Relaxed structures from a DFT study of bis(N,N'-diisopropylacetamidinato)manganese adsorbed on α-cristobalite SiO2(101) with 4.9 single silanols per nm²

They can include metastable forms and reference structures, such as a clean host or a free molecule. Learned potentials proposed many of the starting structures, and made any amorphous part.

The free adsorbate (C16H34MnN4, net moment 5 μB), relaxed in r2SCAN+rVV10:
55
C16H34MnN4
Mn -0.014 0.201 -0.102
C 1.357 -3.6 -0.489
C 0.596 -2.788 -1.54
C -0.879 -3.169 -1.542
N 0.708 -1.37 -1.274
C 1.697 -0.611 -1.743
C 2.722 -1.127 -2.715
N 1.657 0.636 -1.282
C 2.604 1.671 -1.64
C 1.917 3.023 -1.49
C 3.855 1.599 -0.764
H 2.414 -3.331 -0.47
H 0.943 -3.395 0.501
H 1.278 -4.673 -0.681
H 1.011 -3.027 -2.529
H -1.419 -2.614 -2.311
H -1.324 -2.923 -0.574
H -1.012 -4.237 -1.72
H 3.486 -0.386 -2.935
H 2.241 -1.415 -3.652
H 3.21 -2.018 -2.318
H 2.907 1.568 -2.692
H 1.583 3.157 -0.458
H 1.042 3.083 -2.139
H 2.596 3.84 -1.74
H 4.565 2.389 -1.019
H 4.356 0.635 -0.874
H 3.573 1.711 0.286
C -4.101 0.776 -0.623
C -2.984 1.78 -0.336
C -2.517 2.449 -1.623
N -1.847 1.131 0.28
C -1.732 0.894 1.584
C -2.759 1.28 2.613
N -0.586 0.294 1.904
C -0.275 -0.168 3.239
C -0.773 -1.599 3.451
C 1.233 -0.093 3.441
H -4.447 0.3 0.297
H -4.956 1.257 -1.105
H -3.726 -0.009 -1.285
H -3.382 2.567 0.321
H -1.741 3.186 -1.413
H -2.096 1.699 -2.299
H -3.345 2.945 -2.133
H -2.342 2.019 3.301
H -3.654 1.697 2.16
H -3.045 0.413 3.209
H -0.751 0.479 3.99
H -0.541 -1.957 4.456
H -1.852 -1.669 3.3
H -0.292 -2.263 2.728
H 1.589 0.931 3.322
H 1.736 -0.715 2.695
H 1.518 -0.45 4.433
